Relaxed structures from a DFT study of these cases:
- a Ga dangling bond (backed by three N) with added F near the interface of SiO2 on the polar faces of GaN
- a Ga dangling bond (backed by three N) near the interface of SiO2 on the polar faces of GaN

They can include metastable forms and reference structures, such as a clean host or a free molecule. Learned potentials proposed many of the starting structures, and made any amorphous part.

A periodic cell (FGa79H6N75O73Si33, charge +1), relaxed in r2SCAN:
267
Lattice="11.4786 0 0 -0.4415 11.4701 0 0.483 -0.349 25.1699" pbc="T T T"
N 2.302 8.846 0.42
N 8.462 7.206 0.469
N 9.416 4.152 0.625
N 5.384 8.008 0.626
N 4.602 11.112 0.586
N 6.22 4.866 0.68
N 3.235 5.725 0.681
N 0.145 6.456 0.654
N 1.894 0.46 0.839
N 1.021 3.465 0.837
N 10.719 9.598 0.765
N 7.726 10.408 0.787
N 10.322 1.19 0.876
N 7.201 1.937 0.883
N 4.113 2.718 0.957
Ga 8.005 5.362 1.093
Ga 10.323 7.758 1.09
Ga 1.898 7.053 1.231
Ga 7.143 8.621 1.17
Ga 4.068 9.35 1.196
Ga 3.724 0.879 1.336
Ga 11.129 4.732 1.329
Ga 5.005 6.202 1.34
Ga 1.039 10.093 1.301
Ga 6.754 0.13 1.374
Ga 8.987 2.428 1.415
Ga 2.771 3.995 1.423
Ga 0.569 1.702 1.486
Ga 5.878 3.19 1.512
Ga 9.454 10.898 1.469
N 8.055 5.427 3.085
N 10.312 7.792 3.131
N 7.163 8.578 3.126
N 1.907 7.038 3.227
Ga 8.524 7.256 3.248
N 4.1 9.311 3.21
N 6.757 0.118 3.339
N 3.683 0.888 3.324
N 11.142 4.723 3.299
N 5.008 6.256 3.297
N 1.025 10.066 3.269
N 0.582 1.676 3.411
N 8.956 2.438 3.376
N 5.874 3.196 3.431
N 2.77 3.979 3.36
N 9.416 10.84 3.399
Ga 9.368 4.247 3.939
Ga 3.231 5.768 3.939
Ga 0.13 6.515 3.872
Ga 5.437 8.05 3.903
Ga 2.354 8.809 3.916
Ga 10.745 9.545 3.923
Ga 1.915 0.377 3.956
Ga 10.289 1.168 4.017
Ga 7.194 1.9 4.003
Ga 4.086 2.678 3.995
Ga 1 3.473 3.988
Ga 6.341 5 3.966
Ga 7.636 10.302 3.951
Ga 4.545 11.076 3.954
F 8.027 7.035 5.066
N 1.891 0.377 5.914
N 7.174 1.91 5.945
N 4.071 2.685 5.948
N 0.987 3.462 5.924
N 9.351 4.255 5.912
N 6.326 4.992 5.94
N 3.243 5.758 5.891
N 0.122 6.517 5.859
N 5.448 8.05 5.904
N 2.346 8.818 5.885
N 10.742 9.548 5.886
N 7.631 10.296 5.925
N 4.545 11.08 5.924
N 10.282 1.149 5.967
Ga 8.941 2.434 6.546
Ga 11.138 4.724 6.541
Ga 1.919 7.025 6.506
N 8.502 7.273 6.503
Ga 6.749 0.13 6.576
Ga 3.648 0.883 6.561
Ga 0.592 1.667 6.571
Ga 5.843 3.2 6.565
Ga 2.747 3.988 6.559
Ga 4.997 6.265 6.59
Ga 10.385 7.814 6.614
Ga 4.101 9.303 6.577
Ga 1.021 10.082 6.577
Ga 9.408 10.808 6.561
Ga 8.019 5.35 6.791
Ga 7.088 8.644 6.754
N 1.915 7.029 8.435
N 6.759 0.126 8.537
N 3.637 0.882 8.512
N 0.599 1.655 8.527
N 8.917 2.439 8.477
N 5.833 3.214 8.515
N 2.711 3.996 8.501
N 11.127 4.7 8.487
N 10.256 7.783 8.549
N 9.421 10.791 8.511
N 4.989 6.26 8.559
N 4.116 9.298 8.553
N 1.001 10.076 8.556
N 8.013 5.45 8.705
N 7.16 8.572 8.674
Ga 10.265 1.156 9.038
Ga 0.159 6.493 9.041
Ga 4.039 2.708 9.079
Ga 4.538 11.114 9.148
Ga 1.901 0.383 9.241
Ga 7.155 1.937 9.156
Ga 0.972 3.444 9.202
Ga 9.387 4.176 9.21
Ga 3.205 5.757 9.193
Ga 2.324 8.782 9.156
Ga 7.669 10.359 9.246
Ga 6.224 4.952 9.319
Ga 8.491 7.266 9.278
Ga 5.418 8.01 9.285
Ga 10.739 9.54 9.254
N 10.227 1.166 10.914
N 0.219 6.503 10.898
N 3.981 2.744 10.961
N 7.118 1.944 11.104
N 9.364 4.179 11.134
N 3.219 5.753 11.114
N 2.363 8.786 11.101
N 4.529 11.138 11.13
N 0.898 3.415 11.224
N 8.501 7.254 11.236
N 7.738 10.364 11.178
N 1.92 0.393 11.293
N 6.197 4.936 11.311
N 5.46 8.038 11.288
N 10.781 9.473 11.279
Ga 4.109 9.336 11.538
Ga 6.788 0.154 11.749
Ga 0.428 1.56 11.729
Ga 8.915 2.389 11.709
Ga 11.111 4.826 11.657
Ga 10.347 7.576 11.722
Ga 9.536 10.898 11.733
Ga 3.738 1.035 11.761
Ga 5.707 3.098 11.769
Ga 2.715 3.985 11.81
Ga 8.008 5.425 11.816
Ga 1.892 6.988 11.809
Ga 7.257 8.606 11.939
Ga 1.089 10.023 11.933
Ga 4.893 6.25 12.012
O 10.631 6.041 13.09
O 10.96 0.326 13.216
O 4.875 2.028 13.224
H 2.731 3.935 13.334
H 1.683 6.926 13.317
O 6.627 -0.188 13.482
O 8.913 1.957 13.465
O 8.181 5.288 13.6
O 7.388 8.912 13.729
O 1.471 9.765 13.67
O 4.784 6.353 13.828
Si 9.816 0.91 14.293
Si 9.605 5.569 14.279
Si 7.064 10.337 14.445
Si 4.956 2.422 14.83
O 8.499 11.091 14.768
O 6.054 3.637 14.875
O 3.15 8.075 14.923
O 3.555 10.641 14.949
O 10.149 4.231 14.974
Si 2.387 9.5 14.956
Si 3.91 6.666 15.153
O 3.504 2.909 15.339
O 2.793 5.481 15.35
O 9.624 6.822 15.301
O 10.569 1.665 15.503
O 0.978 3.478 15.706
O 5.435 1.199 15.757
O 6.095 10.233 15.752
Si 10.89 3.192 15.963
Si 2.486 4.01 15.954
O 7.353 5.854 16.04
Si 4.729 11.081 15.989
Si 6.768 4.322 16.168
O 1.534 9.597 16.309
Si 8.507 6.951 16.451
O 4.763 6.789 16.563
O 7.901 3.308 16.706
O 8.179 8.53 16.659
O 10.491 9.884 16.845
O 5.61 4.442 17.302
O 10.342 3.354 17.495
O 2.63 4.085 17.538
Si 0.481 9.605 17.506
Si 9.015 9.661 17.485
O 4.193 10.813 17.488
O 8.102 10.983 17.678
Si 5.255 5.929 17.871
O 9.102 6.475 17.878
Si 8.806 3.207 18.058
O 0.514 8.17 18.281
O 0.887 10.799 18.543
O 6.586 6.429 18.698
O 8.554 1.823 18.832
Si 2.733 4.86 18.933
O 4.052 5.808 18.938
Si 4.853 -0.166 19.016
Si 7.989 0.321 18.987
O 9.376 9.206 19.007
O 6.398 0.28 19.129
O 8.34 4.364 19.104
Si 8.118 5.971 19.068
O 1.442 5.803 19.186
O 3.968 1.17 19.282
Si 0.982 7.304 19.57
O 2.873 3.665 19.991
O 4.008 10.056 19.996
Si 1.172 -0.136 20.071
O 2.257 8.048 20.227
O 1.621 1.403 20.295
Si 3.098 2.103 20.294
O 8.122 11.078 20.334
Si 9.413 10.114 20.357
O 8.583 6.627 20.462
O 10.673 11.112 20.501
O 11.225 7.148 20.631
Si 2.856 9.38 20.923
O 1.663 10.464 21.062
Si 9.765 7.376 21.272
O 9.458 8.957 21.474
O 3.932 2.184 21.677
O 5.342 0.024 22.294
O 3.244 8.933 22.449
Si 4.826 1.456 22.781
O 9.673 6.763 22.802
O 4.933 4.465 23.438
O 5.729 8.952 23.362
O 9.793 2.202 23.533
O 11.068 4.579 23.455
O 2.34 4.991 23.523
O 1.129 7.627 23.489
O 6.046 2.209 23.553
O 8.371 4.395 23.622
O 6.975 6.561 23.608
O 7.788 -0.236 23.736
O 1.144 1.192 23.721
O 4.258 6.892 23.748
Ga 5.605 10.692 23.736
O 8.307 8.645 23.829
Si 2.29 8.691 23.752
O 9.927 10.653 23.771
O 3.721 0.999 23.949
Ga 6.599 3.969 23.908
Ga 0.785 5.863 23.853
Si 8.525 7.057 23.891
O 1.632 10.185 23.869
Si 9.816 3.737 23.968
Si 3.786 5.356 24.043
Si 5.716 7.544 24.023
Ga 10.876 0.89 24.06
Si 2.322 0.264 24.245
Si 8.454 10.197 24.184
H 11.157 9.424 24.925
H 7.646 1.551 25.026
H 1.519 3.056 24.983
H 4.68 2.389 25.111

A periodic cell (FGa79H6N75O73Si33, charge -1), relaxed in r2SCAN:
267
Lattice="11.4786 0 0 -0.4415 11.4701 0 0.483 -0.349 25.1699" pbc="T T T"
N 2.299 8.85 0.431
N 8.459 7.212 0.487
N 4.596 11.115 0.599
N 9.392 4.17 0.656
N 6.247 4.882 0.712
N 3.201 5.726 0.675
N 0.111 6.478 0.703
N 5.406 8.019 0.659
N 1.889 0.461 0.85
N 1.009 3.465 0.844
N 10.707 9.566 0.822
N 7.725 10.387 0.806
N 10.316 1.191 0.896
N 7.195 1.933 0.89
N 4.112 2.723 0.965
Ga 8.024 5.424 1.238
Ga 4.075 9.346 1.225
Ga 4.979 6.2 1.337
Ga 1.874 7.058 1.262
Ga 10.246 7.735 1.258
Ga 7.197 8.576 1.297
Ga 1.026 10.088 1.328
Ga 6.758 0.123 1.391
Ga 3.721 0.884 1.361
Ga 8.976 2.435 1.433
Ga 2.762 3.997 1.434
Ga 11.118 4.737 1.358
Ga 0.563 1.704 1.507
Ga 5.882 3.2 1.527
Ga 9.451 10.892 1.492
N 8.109 5.444 3.18
N 4.907 6.231 3.238
N 1.878 7.05 3.244
N 10.252 7.776 3.242
N 7.205 8.613 3.206
N 4.084 9.32 3.219
N 6.743 0.135 3.347
N 3.675 0.888 3.337
N 11.158 4.717 3.315
N 1.018 10.07 3.286
N 0.581 1.673 3.425
N 8.954 2.421 3.386
N 5.864 3.188 3.437
N 2.756 3.963 3.366
N 9.426 10.851 3.415
Ga 9.38 4.231 3.946
Ga 3.196 5.765 3.931
Ga 0.109 6.523 3.909
Ga 8.484 7.255 3.935
Ga 5.429 8.026 3.926
Ga 2.349 8.812 3.935
Ga 1.911 0.374 3.971
Ga 10.287 1.165 4.031
Ga 7.185 1.907 4.017
Ga 4.086 2.68 4.008
Ga 0.998 3.469 4.001
Ga 6.314 5.014 3.983
Ga 10.736 9.534 3.953
Ga 7.635 10.326 3.957
Ga 4.541 11.072 3.968
F 6.747 6.776 4.72
N 1.888 0.382 5.928
N 0.996 3.459 5.937
N 9.372 4.236 5.909
N 3.235 5.757 5.889
N 0.151 6.516 5.887
N 2.331 8.834 5.904
N 10.754 9.566 5.91
N 7.633 10.309 5.924
N 4.531 11.101 5.939
N 10.282 1.157 5.98
N 7.174 1.886 5.957
N 4.063 2.679 5.962
N 6.281 4.894 6
N 8.612 7.296 5.978
N 5.349 8.114 5.978
Ga 8.932 2.449 6.539
Ga 11.143 4.733 6.529
Ga 1.925 7.033 6.507
Ga 9.406 10.808 6.548
Ga 6.754 0.103 6.572
Ga 3.64 0.893 6.564
Ga 0.588 1.671 6.569
Ga 5.846 3.161 6.596
Ga 2.754 3.995 6.556
Ga 8.045 5.511 6.583
Ga 5.001 6.265 6.566
Ga 10.322 7.798 6.577
Ga 7.188 8.52 6.564
Ga 4.074 9.339 6.616
Ga 1.009 10.085 6.58
N 1.938 7.037 8.444
N 6.764 0.12 8.54
N 3.638 0.894 8.524
N 0.604 1.659 8.534
N 8.92 2.442 8.475
N 5.839 3.192 8.548
N 2.72 4.003 8.506
N 11.141 4.708 8.482
N 10.288 7.795 8.537
N 9.432 10.801 8.508
N 8.036 5.496 8.571
N 4.991 6.259 8.552
N 7.201 8.545 8.553
N 4.112 9.32 8.599
N 1.015 10.087 8.568
Ga 10.265 1.163 9.021
Ga 0.173 6.508 9.015
Ga 7.169 1.926 9.148
Ga 4.041 2.717 9.083
Ga 9.372 4.21 9.133
Ga 4.544 11.131 9.146
Ga 1.906 0.388 9.234
Ga 0.977 3.453 9.184
Ga 6.267 4.968 9.234
Ga 3.222 5.764 9.186
Ga 8.519 7.272 9.196
Ga 5.46 8.017 9.203
Ga 2.325 8.785 9.163
Ga 10.75 9.542 9.224
Ga 7.673 10.323 9.177
N 10.233 1.172 10.906
N 0.234 6.506 10.884
N 3.98 2.749 10.97
N 7.13 1.94 11.102
N 9.359 4.192 11.08
N 3.228 5.754 11.117
N 2.367 8.786 11.116
N 7.741 10.356 11.133
N 4.535 11.144 11.135
N 0.903 3.42 11.216
N 8.514 7.258 11.19
N 5.487 8.039 11.241
N 1.928 0.395 11.302
N 6.219 4.943 11.264
N 10.793 9.48 11.269
Ga 4.128 9.327 11.476
Ga 11.108 4.828 11.61
Ga 6.8 0.146 11.717
Ga 0.437 1.567 11.702
Ga 8.924 2.405 11.68
Ga 5.722 3.109 11.726
Ga 10.353 7.587 11.665
Ga 9.537 10.896 11.692
Ga 3.745 1.036 11.755
Ga 2.716 3.991 11.807
Ga 8.02 5.437 11.773
Ga 1.898 6.985 11.806
Ga 7.273 8.604 11.896
Ga 1.094 10.025 11.932
Ga 4.919 6.256 11.961
O 10.644 6.016 13.071
O 10.959 0.31 13.204
O 4.885 2.032 13.222
H 2.713 3.933 13.333
H 1.687 6.919 13.316
O 6.658 -0.157 13.466
O 8.947 1.986 13.45
O 8.186 5.291 13.569
O 7.406 8.932 13.695
O 1.464 9.766 13.683
O 4.804 6.358 13.795
Si 9.609 5.565 14.247
Si 9.829 0.917 14.268
Si 7.08 10.35 14.417
Si 4.966 2.417 14.818
O 8.503 11.113 14.776
O 6.065 3.631 14.879
O 3.179 8.078 14.915
O 10.134 4.241 14.99
Si 2.394 9.492 14.951
O 3.552 10.645 14.965
Si 3.939 6.666 15.122
O 3.518 2.907 15.346
O 2.82 5.484 15.337
O 9.629 6.823 15.273
O 10.588 1.668 15.485
O 0.984 3.496 15.692
O 6.105 10.23 15.725
O 5.44 1.197 15.759
Si 10.897 3.195 15.947
Si 2.498 4.017 15.936
O 7.374 5.838 16.035
Si 4.744 11.076 15.984
Si 6.785 4.309 16.165
O 1.548 9.559 16.315
Si 8.526 6.942 16.434
O 4.795 6.78 16.539
O 7.913 3.291 16.708
O 8.192 8.521 16.652
O 10.505 9.875 16.851
O 5.632 4.436 17.305
O 10.359 3.34 17.489
O 2.631 4.098 17.523
Si 0.496 9.589 17.511
Si 9.023 9.653 17.482
O 4.231 10.796 17.492
O 8.109 10.976 17.677
Si 5.277 5.929 17.855
O 9.124 6.468 17.862
Si 8.824 3.199 18.054
O 0.516 8.163 18.3
O 0.914 10.792 18.531
O 6.608 6.43 18.684
O 8.57 1.816 18.834
Si 2.753 4.861 18.923
O 4.07 5.814 18.917
Si 4.872 -0.181 19.022
Si 8.006 0.312 18.992
O 9.375 9.196 19.002
O 6.416 0.274 19.141
O 8.36 4.363 19.093
Si 8.143 5.973 19.059
O 1.464 5.8 19.192
O 3.985 1.158 19.27
Si 0.993 7.297 19.591
O 2.907 3.657 19.968
O 4.021 10.047 20.005
Si 1.193 -0.138 20.06
O 2.269 8.049 20.232
O 1.641 1.403 20.274
Si 3.124 2.095 20.289
O 8.142 11.069 20.335
O 8.604 6.63 20.449
Si 9.432 10.103 20.355
O 10.689 11.11 20.468
O 11.235 7.124 20.642
Si 2.868 9.375 20.946
O 1.676 10.464 21.055
Si 9.777 7.361 21.297
O 9.497 8.95 21.467
O 3.956 2.174 21.665
O 5.34 0.02 22.326
O 3.242 8.925 22.463
Si 4.833 1.46 22.803
O 9.664 6.753 22.813
O 5.732 8.953 23.374
O 4.921 4.463 23.471
O 11.059 4.593 23.496
O 2.325 5.045 23.503
O 1.122 7.643 23.497
O 6.049 2.226 23.555
O 9.805 2.218 23.562
O 8.364 4.384 23.59
O 6.983 6.567 23.631
O 1.134 1.184 23.721
O 7.79 -0.245 23.753
O 4.279 6.901 23.771
O 8.327 8.648 23.803
Si 2.29 8.694 23.783
Ga 5.606 10.689 23.777
O 9.921 10.659 23.787
O 3.704 1.026 23.949
Ga 0.762 5.889 23.917
Si 8.532 7.064 23.931
O 1.645 10.196 23.866
Si 9.799 3.754 24.009
Ga 6.604 3.995 23.953
Ga 10.868 0.893 24.098
Si 3.771 5.372 24.056
Si 5.735 7.556 24.066
Si 8.453 10.186 24.215
Si 2.317 0.271 24.263
H 7.647 1.553 25.034
H 1.5 3.055 24.991
H 11.139 9.336 24.976
H 4.674 2.395 25.12

A periodic cell (FGa79H6N75O73Si33, net moment 1 μB), relaxed in r2SCAN:
267
Lattice="11.4786 0 0 -0.4415 11.4701 0 0.483 -0.349 25.1699" pbc="T T T"
N 8.468 7.255 0.446
N 2.306 8.851 0.428
N 4.594 11.118 0.604
N 9.38 4.189 0.66
N 6.222 4.886 0.687
N 3.221 5.735 0.708
N 0.119 6.492 0.693
N 5.413 8.014 0.681
N 1.898 0.469 0.835
N 10.352 1.16 0.827
N 7.163 1.925 0.832
N 1.022 3.466 0.828
N 10.719 9.568 0.808
N 7.725 10.372 0.814
N 4.114 2.73 0.963
Ga 7.981 5.485 1.122
Ga 10.254 7.746 1.236
Ga 4.075 9.352 1.216
Ga 8.969 2.368 1.276
Ga 11.143 4.746 1.296
Ga 1.884 7.068 1.258
Ga 7.196 8.568 1.314
Ga 1.035 10.097 1.311
Ga 6.756 0.122 1.387
Ga 3.725 0.891 1.354
Ga 2.77 4.002 1.439
Ga 4.996 6.206 1.373
Ga 0.568 1.703 1.485
Ga 5.887 3.203 1.515
Ga 9.461 10.889 1.476
N 8.023 5.597 3.067
N 8.973 2.349 3.213
N 1.891 7.047 3.244
N 10.255 7.785 3.231
N 4.089 9.324 3.218
N 6.753 0.136 3.344
N 3.68 0.899 3.333
N 11.136 4.724 3.299
N 4.987 6.258 3.314
N 7.185 8.559 3.269
N 1.023 10.078 3.275
N 0.587 1.681 3.407
N 5.874 3.206 3.427
N 2.759 3.985 3.371
N 9.422 10.842 3.401
Ga 9.308 4.222 3.495
Ga 0.111 6.531 3.9
Ga 8.503 7.272 3.902
Ga 5.412 8.053 3.922
Ga 2.347 8.82 3.927
Ga 10.744 9.545 3.944
Ga 1.916 0.383 3.967
Ga 10.288 1.171 3.996
Ga 7.223 1.93 4.013
Ga 4.095 2.69 4
Ga 0.995 3.471 3.998
Ga 6.354 5.008 3.998
Ga 3.219 5.777 3.954
Ga 7.633 10.33 3.97
Ga 4.549 11.088 3.961
F 8.108 3.944 4.89
N 1.887 0.387 5.923
N 1.022 3.459 5.93
N 3.21 5.772 5.902
N 0.136 6.537 5.875
N 8.497 7.248 5.885
N 5.416 8.06 5.9
N 2.346 8.839 5.892
N 10.74 9.552 5.901
N 7.634 10.314 5.93
N 4.537 11.09 5.927
N 10.275 1.174 5.956
N 7.172 1.877 5.973
N 4.09 2.693 5.954
N 6.249 5.05 5.979
N 9.47 4.263 6.512
Ga 1.908 7.058 6.513
Ga 10.255 7.782 6.541
Ga 9.41 10.82 6.548
Ga 6.744 0.111 6.587
Ga 3.649 0.896 6.561
Ga 0.584 1.676 6.575
Ga 8.922 2.405 6.629
Ga 5.87 3.224 6.567
Ga 2.776 3.992 6.565
Ga 11.278 4.77 6.6
Ga 4.949 6.295 6.603
Ga 7.185 8.537 6.57
Ga 4.107 9.319 6.578
Ga 1.008 10.084 6.579
Ga 8.002 5.532 6.686
N 1.922 7.047 8.444
N 6.754 0.122 8.549
N 3.639 0.897 8.517
N 0.6 1.664 8.536
N 5.846 3.223 8.524
N 2.723 4.004 8.51
N 10.251 7.788 8.5
N 7.194 8.552 8.545
N 9.432 10.803 8.504
N 8.907 2.406 8.556
N 11.18 4.719 8.552
N 7.999 5.524 8.65
N 4.968 6.278 8.57
N 4.121 9.311 8.555
N 1.011 10.086 8.561
Ga 0.16 6.538 9.039
Ga 10.274 1.151 9.062
Ga 4.053 2.722 9.081
Ga 9.366 4.211 9.141
Ga 4.537 11.123 9.143
Ga 1.904 0.391 9.238
Ga 7.145 1.929 9.176
Ga 0.995 3.44 9.23
Ga 3.201 5.771 9.202
Ga 8.503 7.291 9.244
Ga 5.455 8.028 9.226
Ga 2.334 8.794 9.155
Ga 10.741 9.535 9.217
Ga 7.67 10.334 9.185
Ga 6.237 4.982 9.283
N 10.242 1.169 10.935
N 0.224 6.526 10.899
N 3.985 2.753 10.966
N 7.117 1.948 11.121
N 9.358 4.197 11.091
N 3.217 5.761 11.126
N 2.373 8.793 11.104
N 7.74 10.359 11.137
N 4.532 11.144 11.128
N 0.906 3.418 11.249
N 8.51 7.27 11.218
N 1.928 0.399 11.298
N 6.204 4.947 11.292
N 5.483 8.048 11.251
N 10.789 9.48 11.263
Ga 4.125 9.336 11.505
Ga 11.105 4.836 11.621
Ga 6.796 0.15 11.726
Ga 0.438 1.561 11.746
Ga 8.922 2.408 11.689
Ga 10.348 7.592 11.709
Ga 9.538 10.895 11.711
Ga 3.745 1.04 11.757
Ga 5.713 3.112 11.76
Ga 2.722 3.993 11.822
Ga 8.014 5.439 11.787
Ga 1.893 6.998 11.815
Ga 7.267 8.614 11.917
Ga 1.095 10.028 11.924
Ga 4.907 6.264 11.983
O 10.635 6.03 13.079
O 10.968 0.312 13.224
O 4.873 2.031 13.227
H 2.755 3.934 13.345
H 1.681 6.943 13.323
O 6.645 -0.173 13.467
O 8.945 1.982 13.455
O 8.181 5.29 13.578
O 7.407 8.93 13.71
O 1.468 9.767 13.67
O 4.796 6.378 13.808
Si 9.827 0.92 14.282
Si 9.602 5.571 14.26
Si 7.074 10.35 14.429
Si 4.958 2.42 14.827
O 8.498 11.114 14.775
O 6.054 3.637 14.877
O 3.158 8.081 14.929
Si 2.388 9.503 14.95
O 10.135 4.245 14.989
O 3.555 10.647 14.951
Si 3.926 6.674 15.137
O 3.507 2.904 15.349
O 2.816 5.483 15.34
O 9.62 6.831 15.278
O 10.581 1.674 15.498
O 0.979 3.5 15.697
O 6.1 10.232 15.734
O 5.44 1.199 15.759
Si 2.492 4.017 15.944
Si 10.892 3.202 15.957
O 7.361 5.85 16.034
Si 4.737 11.079 15.982
Si 6.774 4.319 16.164
O 1.539 9.595 16.308
Si 8.513 6.952 16.437
O 4.78 6.791 16.551
O 7.905 3.304 16.706
O 8.182 8.531 16.654
O 10.495 9.885 16.837
O 5.62 4.444 17.303
O 10.35 3.353 17.494
O 2.633 4.093 17.529
Si 0.484 9.603 17.502
Si 9.018 9.665 17.476
O 4.212 10.802 17.485
O 8.103 10.986 17.673
Si 5.266 5.934 17.862
O 9.112 6.475 17.863
Si 8.814 3.209 18.055
O 0.513 8.168 18.278
O 0.892 10.797 18.537
O 6.596 6.436 18.689
O 8.56 1.825 18.833
Si 2.744 4.863 18.925
O 4.061 5.815 18.927
Si 4.861 -0.171 19.012
Si 7.996 0.321 18.986
O 9.383 9.214 18.997
O 6.405 0.28 19.133
O 8.348 4.369 19.097
Si 8.13 5.978 19.058
O 1.452 5.803 19.18
O 3.975 1.168 19.263
Si 0.988 7.303 19.568
O 2.89 3.664 19.978
O 4.012 10.057 19.998
Si 1.182 -0.134 20.065
O 2.264 8.051 20.215
O 1.635 1.404 20.283
Si 3.115 2.101 20.284
Si 9.426 10.118 20.349
O 8.131 11.078 20.331
O 8.594 6.637 20.448
O 10.679 11.128 20.487
O 11.234 7.135 20.627
Si 2.861 9.376 20.928
O 1.665 10.46 21.055
Si 9.776 7.376 21.273
O 9.493 8.96 21.457
O 3.954 2.177 21.659
O 5.35 0.02 22.313
O 3.246 8.918 22.445
Si 4.842 1.462 22.782
O 9.667 6.771 22.799
O 5.705 8.96 23.411
O 6.063 2.228 23.531
O 4.905 4.456 23.469
O 11.062 4.602 23.499
O 1.123 7.654 23.489
O 9.819 2.216 23.588
O 8.361 4.382 23.598
O 2.323 5.039 23.552
O 6.982 6.573 23.631
O 1.167 1.187 23.676
O 7.781 -0.226 23.777
O 4.279 6.899 23.793
Si 2.302 8.696 23.765
O 8.285 8.674 23.763
O 9.911 10.646 23.762
Ga 5.598 10.7 23.775
O 3.731 1.024 23.949
Ga 6.591 3.992 23.926
Ga 0.762 5.908 23.896
Si 8.528 7.102 23.895
O 1.661 10.197 23.864
Ga 10.907 0.869 24.03
Si 9.801 3.761 23.996
Si 3.776 5.372 24.078
Si 5.735 7.555 24.08
Si 2.34 0.274 24.244
Si 8.443 10.194 24.209
H 7.549 1.526 24.98
H 1.532 3.057 24.974
H 11.151 9.338 24.961
H 4.664 2.402 25.117
